Relaxed point defects in CdInPS (R3m)

Each is one defect in a periodic cell, named by the atoms that it adds and removes. Nearby atoms may have rearranged, and its site needn't be the most stable one. Unless it was free, the lattice is the bulk crystal's, which may come from another functional.

Mn in place of one In atom (Cd12In11MnP12S12, charge +2, atomic moments summing to 2.7 μB), relaxed in HSE06:
48
Lattice="-8.2957 2.3947 -6.7905 -2.0739 -8.3816 -6.7905 -10.3696 1.1974 6.7905" pbc="T T T"
P -10.331 -5.971 -11.052
In -10.384 -3.573 -10.271
S -4.133 -7.19 -7.737
S -14.487 -3.601 -7.688
S -10.342 -3.579 -7.738
S -6.243 -3.611 -7.713
S -8.289 0.005 -7.738
Cd -16.567 -4.815 -6.814
Cd -12.376 -4.815 -6.848
Cd -8.31 -4.801 -6.788
Cd -4.168 -4.799 -6.798
Cd -14.496 -1.189 -6.784
Cd -10.366 -1.192 -6.794
Cd -6.235 -1.22 -6.799
P -16.552 -4.796 -4.272
P -4.188 -4.788 -4.257
P -18.646 -1.173 -4.272
P -10.385 -1.199 -4.255
P -6.239 -1.237 -4.258
P -12.456 2.38 -4.256
P -12.302 -4.886 -4.249
P -8.39 -4.841 -4.2
P -14.525 -1.207 -4.249
In -14.489 -6.025 -3.451
In -12.446 -2.42 -3.463
In -14.539 1.199 -3.463
In -10.358 1.205 -3.498
In -6.206 1.17 -3.48
Mn -10.335 -5.971 -3.35
In -6.245 -6.029 -3.425
In -16.602 -2.408 -3.449
In -8.343 -2.392 -3.424
In -4.163 -2.405 -3.445
S -10.372 -5.999 -1.047
S -12.453 -2.417 -0.951
S -14.536 1.189 -0.951
S -10.372 1.193 -0.961
S -8.286 -2.368 -0.896
S -4.134 -2.39 -0.934
S -6.196 1.21 -0.946
Cd -8.282 0.067 -0.055
Cd -10.374 -3.571 -0.023
Cd -12.455 -0.014 -0.042
Cd -4.139 -0.004 -0.006
Cd -0.011 -0.014 -0.008
P -12.45 -0.009 2.504
P -8.311 0.163 2.548
In -10.387 -1.166 3.34

Mn in place of one In atom (Cd12In11MnP12S12, charge +1, atomic moments summing to 3.2 μB), relaxed in HSE06:
48
Lattice="-8.2957 2.3947 -6.7905 -2.0739 -8.3816 -6.7905 -10.3696 1.1974 6.7905" pbc="T T T"
P -10.333 -5.972 -11.054
In -10.397 -3.572 -10.268
S -4.134 -7.179 -7.746
S -14.504 -3.613 -7.708
S -10.361 -3.579 -7.735
S -6.253 -3.616 -7.728
S -8.278 0.009 -7.745
Cd -16.608 -4.811 -6.828
Cd -12.405 -4.793 -6.773
Cd -8.325 -4.814 -6.793
Cd -4.163 -4.788 -6.802
Cd -10.357 -1.184 -6.797
Cd -6.225 -1.218 -6.804
P -16.571 -4.812 -4.277
P -4.197 -4.787 -4.259
P -6.245 -1.252 -4.261
P -18.672 -1.17 -4.27
P -14.54 -1.217 -4.263
P -10.383 -1.185 -4.257
P -12.435 2.367 -4.257
P -8.393 -4.859 -4.224
P -12.298 -4.8 -4.198
In -14.459 -5.974 -3.478
In -16.623 -2.416 -3.47
In -12.466 -2.388 -3.472
In -4.142 -2.394 -3.458
In -14.522 1.168 -3.479
In -10.342 1.207 -3.468
In -6.213 1.154 -3.48
Mn -10.376 -5.996 -3.38
In -6.264 -6.034 -3.443
In -8.354 -2.426 -3.443
S -10.382 -5.982 -1.032
S -14.518 1.178 -0.951
S -12.459 -2.385 -0.945
S -8.3 -2.386 -0.921
S -4.14 -2.396 -0.939
S -10.338 1.209 -0.931
S -6.203 1.19 -0.947
Cd -10.394 -3.59 -0.027
Cd -6.222 -3.6 -0.009
Cd -12.43 0.01 -0.014
Cd -8.274 0.019 0.017
Cd -4.13 -0.005 -0.007
P -12.419 0.009 2.528
P -8.224 0.128 2.584
In -10.32 -1.153 3.311
Cd -10.375 1.194 6.773

Mn in place of one In atom (Cd12In11MnP12S12, atomic moments summing to 3.9 μB), relaxed in HSE06:
48
Lattice="-8.2957 2.3947 -6.7905 -2.0739 -8.3816 -6.7905 -10.3696 1.1974 6.7905" pbc="T T T"
P -10.348 -5.976 -11.041
In -10.386 -3.568 -10.267
S -4.117 -7.184 -7.733
S -14.508 -3.609 -7.727
S -10.376 -3.575 -7.746
S -6.255 -3.615 -7.738
S -8.276 0.021 -7.735
Cd -20.703 -4.771 -6.789
Cd -16.599 -4.804 -6.794
Cd -12.429 -4.792 -6.757
Cd -8.338 -4.818 -6.809
Cd -10.355 -1.185 -6.803
P -8.397 -4.855 -4.259
P -16.551 -4.831 -4.256
P -4.197 -4.795 -4.267
P -14.543 -1.215 -4.262
P -10.387 -1.192 -4.264
P -6.243 -1.246 -4.267
P -18.67 -1.147 -4.253
P -12.438 2.371 -4.264
P -12.299 -4.813 -4.232
In -14.433 -5.976 -3.471
In -6.279 -6.023 -3.455
In -16.625 -2.423 -3.486
In -12.467 -2.417 -3.485
In -8.351 -2.433 -3.458
In -4.144 -2.4 -3.467
In -14.54 1.184 -3.485
In -10.351 1.202 -3.462
In -6.21 1.163 -3.477
Mn -10.36 -5.988 -3.331
S -6.208 1.177 -0.955
S -10.339 -5.973 -0.947
S -12.451 -2.394 -0.949
S -8.304 -2.385 -0.939
S -4.147 -2.4 -0.945
S -14.519 1.184 -0.948
S -10.353 1.203 -0.94
Cd -14.53 -3.589 -0.021
Cd -10.382 -3.598 -0.002
Cd -6.237 -3.604 -0.012
Cd -16.593 -0.019 -0.02
Cd -12.437 0.001 -0.022
Cd -8.287 0.007 0.031
Cd -4.128 -0.001 -0.013
P -12.429 0.007 2.521
P -8.239 0.129 2.557
In -10.317 -1.133 3.318

Mn in place of one In atom (Cd12In11MnP12S12, charge -1, atomic moments summing to 4.5 μB), relaxed in HSE06:
48
Lattice="-8.2957 2.3947 -6.7905 -2.0739 -8.3816 -6.7905 -10.3696 1.1974 6.7905" pbc="T T T"
P -10.369 -5.994 -11.045
In -10.367 -3.596 -10.256
S -4.142 -7.193 -7.744
S -14.502 -3.602 -7.739
S -10.363 -3.595 -7.733
S -6.225 -3.597 -7.739
S -8.299 0.004 -7.744
Cd -16.6 -4.788 -6.799
Cd -10.369 -1.2 -6.792
Cd -12.442 -4.797 -6.744
Cd -8.298 -4.794 -6.737
P -16.58 -4.801 -4.255
P -4.146 -4.798 -4.263
P -18.668 -1.19 -4.256
P -14.512 -1.203 -4.256
P -10.372 -1.21 -4.253
P -6.226 -1.198 -4.264
P -12.454 2.392 -4.252
P -12.347 -4.86 -4.226
P -8.359 -4.831 -4.218
In -14.467 -5.968 -3.499
In -6.252 -5.966 -3.49
In -12.45 -2.46 -3.509
In -16.593 -2.4 -3.484
In -8.29 -2.438 -3.49
In -4.144 -2.397 -3.485
In -14.572 1.211 -3.509
In -10.379 1.188 -3.473
In -6.216 1.193 -3.465
Mn -10.343 -5.98 -3.338
S -12.442 -2.395 -0.961
S -4.151 -2.399 -0.953
S -14.514 1.194 -0.961
S -10.356 -5.983 -0.929
S -8.294 -2.382 -0.949
S -10.365 1.196 -0.949
S -6.217 1.199 -0.942
Cd -12.42 -7.174 -0.007
Cd -14.514 -3.598 -0.016
Cd -10.371 -3.605 -0.009
Cd -6.242 -3.606 -0.005
Cd -16.594 0.002 -0.017
Cd -12.446 -0.005 -0.014
Cd -8.299 0 0.047
Cd -4.146 -0.002 0
P -12.438 -0.002 2.53
P -8.303 0.108 2.564
In -10.323 -1.172 3.291

Mn in place of one In atom (Cd12In11MnP12S12, charge +4, atomic moments summing to 2.7 μB), relaxed in HSE06:
48
Lattice="-8.2957 2.3947 -6.7905 -2.0739 -8.3816 -6.7905 -10.3696 1.1974 6.7905" pbc="T T T"
P -10.334 -5.972 -11.085
In -10.42 -3.597 -10.239
S -4.127 -7.181 -7.736
S -14.468 -3.597 -7.68
S -10.322 -3.579 -7.733
S -6.208 -3.589 -7.712
S -8.278 0.005 -7.737
Cd -16.567 -4.789 -6.841
Cd -12.361 -4.803 -6.848
Cd -8.285 -4.788 -6.791
Cd -10.363 -1.181 -6.824
Cd -6.23 -1.202 -6.799
P -16.552 -4.784 -4.299
P -4.178 -4.798 -4.263
P -18.64 -1.172 -4.299
P -14.509 -1.193 -4.27
P -10.376 -1.19 -4.278
P -6.24 -1.225 -4.258
P -12.434 2.381 -4.276
P -12.32 -4.878 -4.237
P -8.369 -4.836 -4.199
In -14.52 -6.059 -3.437
Mn -10.336 -5.97 -3.386
In -6.256 -6.044 -3.399
In -16.664 -2.439 -3.412
In -12.478 -2.442 -3.42
In -8.36 -2.4 -3.401
In -4.184 -2.42 -3.433
In -14.573 1.189 -3.416
In -10.398 1.175 -3.434
In -6.246 1.151 -3.446
S -10.358 -5.986 -1.095
S -12.431 -2.417 -0.936
S -8.271 -2.355 -0.89
S -4.138 -2.393 -0.934
S -14.525 1.21 -0.933
S -10.36 1.198 -0.928
S -6.18 1.226 -0.941
Cd -10.351 -3.579 -0.051
Cd -8.261 0.073 -0.057
Cd -14.519 -3.606 -0.012
Cd -6.197 -3.581 -0.021
Cd -12.455 -0.013 -0.044
Cd -4.124 -0.009 -0.031
P -12.474 -0.022 2.488
P -8.309 0.146 2.555
In -10.43 -1.17 3.353
Cd -10.359 1.195 6.73

Mn in place of one In atom (Cd12In11MnP12S12, charge -2, atomic moments summing to 4 μB), relaxed in HSE06:
48
Lattice="-8.2957 2.3947 -6.7905 -2.0739 -8.3816 -6.7905 -10.3696 1.1974 6.7905" pbc="T T T"
P -10.376 -5.996 -11.052
In -10.369 -3.599 -10.247
S -4.141 -7.193 -7.746
S -14.504 -3.604 -7.74
S -10.364 -3.6 -7.724
S -6.227 -3.599 -7.738
S -8.296 0.004 -7.747
Cd -16.598 -4.785 -6.802
Cd -10.367 -1.199 -6.797
Cd -12.443 -4.796 -6.746
Cd -8.294 -4.793 -6.731
P -16.585 -4.802 -4.256
P -4.144 -4.8 -4.264
P -18.67 -1.193 -4.257
P -14.509 -1.199 -4.255
P -10.369 -1.216 -4.253
P -6.224 -1.194 -4.263
P -12.455 2.4 -4.253
P -12.356 -4.851 -4.229
P -8.367 -4.835 -4.213
In -14.47 -5.963 -3.496
In -6.256 -5.96 -3.486
In -12.452 -2.455 -3.501
In -16.591 -2.399 -3.478
In -8.286 -2.443 -3.487
In -4.14 -2.395 -3.48
In -14.568 1.212 -3.502
In -10.383 1.185 -3.471
In -6.222 1.196 -3.456
Mn -10.361 -5.987 -3.354
S -12.438 -2.396 -0.958
S -14.512 1.197 -0.959
S -10.352 -5.982 -0.937
S -8.297 -2.382 -0.949
S -4.153 -2.402 -0.948
S -10.36 1.198 -0.947
S -6.221 1.2 -0.933
Cd -12.415 -7.173 -0.018
Cd -14.511 -3.598 -0.021
Cd -10.366 -3.608 -0.013
Cd -6.242 -3.607 -0.008
Cd -16.59 0.004 -0.021
Cd -12.441 -0.002 -0.021
Cd -8.297 -0.002 0.046
Cd -4.144 -0.002 -0.006
P -12.431 0.003 2.527
P -8.301 0.099 2.563
In -10.322 -1.176 3.293
